Relaxed point defects in O3La2TeYI (P4/nmm)

Each is one defect in a periodic cell, named by the atoms that it adds and removes. Nearby atoms may have rearranged, and its site needn't be the most stable one. Unless it was free, the lattice is the bulk crystal's, which may come from another functional.

One interstitial H atom (HI16La32O48Te16Y16, charge +1), loosely relaxed in r2SCAN+rVV10:
129
Lattice="8.0931 8.0931 0 -8.0931 8.0931 0 0 0 22.1668" pbc="T T T"
O -1.009 1.01 0.003
O -3.033 3.035 0
O 1.015 3.033 0.005
O -5.056 5.058 0.001
O -1.01 5.055 0.008
O 3.038 5.054 0.002
O -7.078 7.079 0.004
O -3.036 7.077 0.003
O 1.013 7.077 -0.001
O 5.06 7.077 0
O -5.058 9.103 -0.002
O -1.01 9.103 -0.002
O -3.036 11.128 0
O -1.01 13.15 0.006
La -3.036 5.055 1.212
La 1.017 5.056 1.209
La 5.059 5.057 1.212
La -7.078 9.102 1.216
La -3.037 9.104 1.203
La 1.018 9.103 1.205
La 5.056 9.102 1.207
La 1.015 13.149 1.209
Te -0.988 3.035 3.326
Te -5.058 7.086 3.338
Te -1.016 7.066 3.305
Te 3.037 7.067 3.303
Te -5.057 11.12 3.34
Te -1.014 11.136 3.307
Te 3.04 11.14 3.303
Te -0.992 15.172 3.326
La 0.998 5.081 5.347
La -2.974 9.104 5.309
La 1.011 9.104 5.345
La 5.07 9.104 5.35
La 0.997 13.126 5.347
La -3.033 5.045 5.363
La 5.061 5.069 5.363
La -7.074 9.103 5.425
O -0.983 1.01 6.579
O 1.05 3.049 6.605
O -1.012 5.057 6.59
O 3.024 5.123 6.593
O -7.044 7.064 6.607
O -3.076 7.077 6.605
O 0.994 7.095 6.581
O 5.069 7.092 6.59
O -1.041 9.104 6.566
O 3.033 9.104 6.564
O -3.078 11.13 6.606
O 0.994 11.113 6.582
O 5.069 11.115 6.589
O 3.025 13.085 6.592
O -1.013 13.15 6.592
O -4.973 9.101 6.838
Y -1.014 3.035 7.64
Y -1.024 7.079 7.625
Y 3.03 7.134 7.633
Y 7.079 7.079 7.641
H -4.299 9.103 7.596
Y -1.025 11.127 7.625
Y 3.03 11.074 7.633
Y 2.997 3.266 7.717
Y -5.095 6.847 7.718
I 0.977 1.019 9.507
I -3.033 5.04 9.508
I 0.999 5.086 9.514
I 5.057 5.075 9.512
I -3.03 9.103 9.531
I 0.989 9.107 9.474
I 5.035 9.105 9.483
I 1.008 13.124 9.515
I -1.018 3.038 12.648
I 3.031 3.036 12.646
I -5.063 7.079 12.646
I -1.017 7.083 12.644
I 3.032 7.087 12.647
I 7.075 7.08 12.647
I -1.013 11.127 12.645
I 3.033 11.125 12.648
Y 1.01 1.012 14.517
Y -3.036 5.057 14.519
Y 1.011 5.058 14.518
Y 5.057 5.06 14.519
Y -3.036 9.105 14.52
Y 1.012 9.105 14.516
Y 5.057 9.105 14.517
Y 1.011 13.152 14.519
O -1.012 1.012 15.562
O -3.036 3.035 15.564
O 1.012 3.035 15.564
O -5.059 5.058 15.564
O -1.012 5.059 15.563
O 3.034 5.058 15.564
O -7.082 7.082 15.564
O -3.036 7.082 15.563
O 1.011 7.082 15.561
O 5.057 7.082 15.564
O -5.059 9.105 15.564
O -1.012 9.105 15.561
O 3.034 9.105 15.563
O -3.036 11.128 15.564
O 1.011 11.128 15.562
O -1.012 13.151 15.564
La -1.012 3.036 16.779
La 3.034 3.035 16.78
La -5.058 7.082 16.78
La -1.012 7.081 16.779
La 3.034 7.082 16.777
La 7.081 7.082 16.779
La -1.012 11.128 16.778
La 3.034 11.128 16.778
Te -3.043 5.055 18.865
Te 1.02 5.056 18.866
Te 5.052 5.057 18.866
Te -7.076 9.105 18.863
Te -3.04 9.108 18.866
Te 1.02 9.108 18.866
Te 5.05 9.103 18.864
Te 1.018 13.146 18.865
La -1.008 3.034 20.931
La 3.034 3.033 20.928
La -5.058 7.079 20.928
La -1.012 7.076 20.931
La 3.036 7.076 20.928
La -1.011 11.128 20.93
La 3.038 11.129 20.927
La -1.008 15.173 20.932
O 3.037 9.103 22.157
O 1.014 11.128 22.164

One interstitial H atom (HI16La32O48Te16Y16, charge -1), loosely relaxed in r2SCAN+rVV10:
129
Lattice="8.0931 8.0931 0 -8.0931 8.0931 0 0 0 22.1668" pbc="T T T"
La -3.032 5.049 1.24
La 1.01 5.041 1.232
La -3.042 9.094 1.232
La 1.013 9.094 1.23
La 5.069 9.095 1.231
La -3.034 13.141 1.239
La 1.015 13.153 1.23
La -7.081 9.092 1.254
Te -1.06 3.079 3.305
Te -5.009 7.013 3.309
Te -0.995 7.087 3.302
Te 3.026 7.084 3.302
H -7.081 9.095 3.282
Te -0.998 11.095 3.303
Te 3.015 11.098 3.302
Te -5.004 11.172 3.306
Te -1.068 15.103 3.3
La -3.034 5.045 5.366
La 1.01 5.035 5.374
La -7.08 9.091 5.359
La -3.047 9.092 5.375
La 1.012 9.092 5.373
La 5.07 9.093 5.376
La -3.034 13.138 5.369
La 1.012 13.154 5.376
O 1.012 3.046 6.618
O -1.013 5.049 6.596
O 3.035 5.049 6.594
O -3.03 7.068 6.594
O 1.012 7.069 6.59
O 5.054 7.068 6.595
O -5.035 9.094 6.62
O -1.013 9.092 6.589
O 3.036 9.092 6.59
O 7.059 9.093 6.619
O -3.033 11.116 6.596
O 1.012 11.117 6.589
O 5.057 11.117 6.595
O -1.012 13.136 6.596
O 3.038 13.136 6.595
O 1.012 15.14 6.622
Y -1.01 3.022 7.635
Y -5.057 7.07 7.634
Y -1.01 7.068 7.628
Y 3.034 7.068 7.629
Y -5.06 11.117 7.635
Y -1.011 11.115 7.626
Y 3.036 11.116 7.626
Y -1.012 15.163 7.633
I -3.03 5.047 9.514
I 1.011 5.062 9.522
I -7.082 9.091 9.517
I -3.019 9.093 9.516
I 1.014 9.093 9.502
I 5.047 9.099 9.516
I -3.032 13.139 9.511
I 1.014 13.131 9.516
I -1.013 3.034 12.658
I 3.035 3.035 12.659
I -5.058 7.079 12.661
I -1.009 7.08 12.661
I 3.034 7.08 12.664
I 7.08 7.079 12.66
I -1.01 11.125 12.659
I 3.035 11.126 12.661
Y -3.034 5.056 14.527
Y 1.012 5.056 14.528
Y -7.081 9.102 14.525
Y -3.033 9.101 14.527
Y 1.012 9.102 14.529
Y 5.059 9.102 14.527
Y -3.034 13.149 14.527
Y 1.012 13.148 14.526
O -3.034 3.033 15.568
O 1.013 3.032 15.567
O -1.011 5.055 15.569
O 3.036 5.056 15.568
O -3.035 7.078 15.569
O 1.013 7.079 15.568
O 5.059 7.079 15.568
O -5.058 9.102 15.568
O -1.011 9.102 15.569
O 3.036 9.102 15.568
O 7.083 9.101 15.568
O -3.034 11.125 15.567
O 1.012 11.125 15.568
O -1.011 13.149 15.568
O 3.036 13.148 15.568
O 1.011 15.172 15.566
La -1.01 3.031 16.789
La -5.06 7.078 16.789
La -1.01 7.079 16.788
La 3.036 7.079 16.79
La -5.057 11.125 16.79
La -1.011 11.125 16.789
La 3.035 11.124 16.79
La -1.011 15.171 16.79
Te -3.029 5.058 18.848
Te 1.007 5.063 18.846
Te 5.057 9.1 18.845
Te 1.007 13.139 18.847
Te -7.082 9.096 18.853
Te -3.026 9.096 18.852
Te 1.008 9.096 18.861
Te -3.027 13.143 18.854
La -1.008 3.024 20.947
La -5.059 7.073 20.947
La -5.06 11.117 20.948
La -1.01 15.166 20.945
La -1.011 7.071 20.954
La 3.039 7.07 20.953
La -1.01 11.121 20.953
La 3.036 11.12 20.953
O 1.013 3.05 22.146
O -5.032 9.095 22.144
O 7.057 9.094 22.142
O 1.012 15.14 22.14
O -1.012 5.052 22.159
O 3.036 5.051 22.163
O -3.031 7.071 22.16
O 1.013 7.072 22.161
O 5.057 7.07 22.162
O -1.012 9.096 22.161
O 3.037 9.095 22.163
O -3.031 11.119 22.161
O 1.013 11.119 22.164
O 5.057 11.12 22.162
O -1.011 13.139 22.162
O 3.039 13.139 22.161

One interstitial H atom (HI16La32O48Te16Y16, atomic moments summing to 0.5 μB), loosely relaxed in r2SCAN+rVV10:
129
Lattice="8.0931 8.0931 0 -8.0931 8.0931 0 0 0 22.1668" pbc="T T T"
O 3.03 5.058 -0.001
O -3.037 7.079 0.002
O 1.007 7.08 0
O 5.052 7.08 0
O 3.031 9.104 0
O 3.031 13.146 0.001
O 1.006 15.165 0.002
La 0.993 1.026 1.213
La -3.025 5.04 1.207
La 1.008 5.055 1.225
La 5.051 5.055 1.228
La -3.035 9.112 1.218
La 1.008 9.103 1.225
La 5.056 9.101 1.226
La 0.999 13.141 1.217
Te -1.021 3.032 3.318
Te -5.022 7.037 3.313
Te -1.049 7.069 3.308
Te 3.005 7.081 3.311
H -6.6 8.323 3.35
Te -5.037 11.127 3.316
Te -1.006 11.11 3.312
Te 3.04 11.139 3.308
Te -1.056 15.126 3.313
La 0.994 1.025 5.408
La -3.026 5.041 5.412
La 1.009 5.057 5.397
La 5.051 5.054 5.391
La -3.035 9.113 5.402
La 1.007 9.104 5.39
La 5.055 9.101 5.393
La 0.998 13.143 5.404
O 1.005 3.049 6.623
O -1.012 5.056 6.617
O 3.03 5.059 6.61
O -3.037 7.08 6.603
O 1.006 7.082 6.605
O 5.051 7.08 6.608
O -5.056 9.107 6.613
O -1.013 9.105 6.609
O 3.03 9.104 6.605
O 7.063 9.107 6.624
O -3.037 11.128 6.615
O 1.007 11.124 6.61
O 5.055 11.122 6.617
O -1.019 13.147 6.614
O 3.031 13.147 6.605
O 1.005 15.167 6.612
Y -1.016 3.034 7.671
Y 3.032 3.037 7.66
Y -5.063 7.081 7.651
Y -1.014 7.083 7.656
Y 3.03 7.082 7.654
Y 7.073 7.079 7.657
Y -1.015 11.126 7.661
Y 3.03 11.124 7.658
I 1.01 1.011 9.51
I -3.043 5.06 9.519
I 1.011 5.064 9.524
I 5.05 5.057 9.517
I -3.032 9.101 9.514
I 1.012 9.104 9.514
I 5.049 9.099 9.52
I 1.01 13.151 9.515
I -1.013 3.036 12.642
I 3.034 3.033 12.641
I -5.058 7.081 12.649
I -1.012 7.081 12.642
I -1.012 11.126 12.643
I 3.032 11.13 12.65
I -1.011 15.172 12.649
I 3.035 7.082 12.651
Y -3.036 5.057 14.506
Y 1.012 5.056 14.505
Y -7.081 9.103 14.506
Y -3.035 9.103 14.506
Y 1.012 9.103 14.506
Y 5.058 9.103 14.506
Y -3.035 13.149 14.506
Y 1.012 13.149 14.507
O 1.012 3.033 15.552
O -1.012 5.056 15.551
O 3.035 5.056 15.552
O -3.035 7.08 15.553
O 1.011 7.08 15.551
O 5.058 7.08 15.552
O -5.058 9.103 15.554
O -1.012 9.102 15.553
O 3.035 9.103 15.553
O 7.082 9.102 15.553
O -3.035 11.126 15.552
O 1.012 11.126 15.553
O 5.058 11.127 15.552
O -1.012 13.149 15.553
O 3.035 13.149 15.554
O 1.012 15.173 15.554
La -1.011 3.034 16.767
La -5.058 7.08 16.77
La -1.011 7.079 16.768
La 3.035 7.079 16.768
La -5.058 11.126 16.77
La -1.012 11.126 16.768
La 3.035 11.126 16.769
La -1.012 15.172 16.77
Te 1.011 1.012 18.862
Te -3.035 5.06 18.859
Te 1.011 5.056 18.853
Te 5.057 5.06 18.86
Te -3.038 9.104 18.858
Te 1.008 9.104 18.854
Te 5.056 9.105 18.854
Te 1.011 13.153 18.857
La -1.015 3.033 20.926
La 3.033 3.036 20.935
La -5.064 7.081 20.945
La -1.015 7.082 20.937
La 3.031 7.08 20.941
La 7.076 7.077 20.939
La -1.014 11.127 20.932
La 3.029 11.124 20.936
O 1.006 3.05 22.152
O -1.012 5.056 22.157
O -5.054 9.107 22.162
O -1.014 9.105 22.163
O 7.064 9.106 22.152
O -3.035 11.128 22.16
O 1.008 11.124 22.163
O 5.055 11.122 22.157
O -1.018 13.146 22.163
